Relaxed point defects in TiSnNi (F-43m)

Each is one defect in a periodic cell, named by the atoms that it adds and removes. Nearby atoms may have rearranged, and its site needn't be the most stable one. Unless it was free, the lattice is the bulk crystal's, which may come from another functional.

One interstitial H atom (HNi16Sn16Ti16), relaxed in r2SCAN with the lattice free:
49
Lattice="-5.9121 5.9121 5.9019 -5.9218 -5.9218 5.9019 5.9121 -5.9121 5.9019" pbc="T T T"
Sn -0.001 -0.016 2.927
Ni -1.477 1.455 4.412
Ti -2.981 -2.963 5.904
Sn 0.069 -2.911 5.892
Sn -2.96 -0.025 5.884
Ti -2.951 2.906 5.881
H -1.482 -4.462 5.971
Ni -4.441 -4.464 7.355
Ni 1.478 -4.461 7.355
Ni -1.48 -1.503 7.355
Ni -4.44 1.451 7.365
Ti -2.958 -5.939 8.838
Sn -0.003 -5.941 8.839
Ti 2.955 -5.939 8.835
Ti -5.918 -2.986 8.835
Sn -2.96 -2.984 8.839
Ti -0.005 -2.985 8.838
Sn 2.96 -2.987 8.829
Sn -5.92 -0.024 8.848
Ti -2.958 -0.025 8.835
Sn -0.006 -0.021 8.829
Sn -8.867 2.923 8.848
Ti -5.9 2.944 8.819
Sn -2.947 2.93 8.829
Ni -4.427 -7.407 10.286
Ni 1.477 -7.421 10.316
Ni -1.482 -4.462 10.312
Ni -4.44 -1.503 10.316
Ni 1.464 -1.517 10.286
Ni -7.394 1.45 10.348
Ni -1.477 1.455 10.314
Ti -2.938 -8.905 11.783
Sn -0.007 -8.896 11.786
Ti -5.924 -5.918 11.783
Sn -2.961 -5.942 11.784
Ti -0.007 -5.936 11.793
Sn -5.915 -2.988 11.786
Ti -2.956 -2.988 11.793
Sn -0.002 -2.983 11.784
Sn -8.944 -0.101 11.794
Ti -5.894 -0.049 11.806
Sn -2.956 -0.029 11.786
Ti -0.025 -0.02 11.783
Ni -1.483 -7.416 13.266
Ni -4.435 -4.464 13.266
Ni -7.395 -1.509 13.257
Ni -1.48 -1.508 13.266
Ti -2.975 -5.956 14.721
Ti -5.917 -2.987 14.737
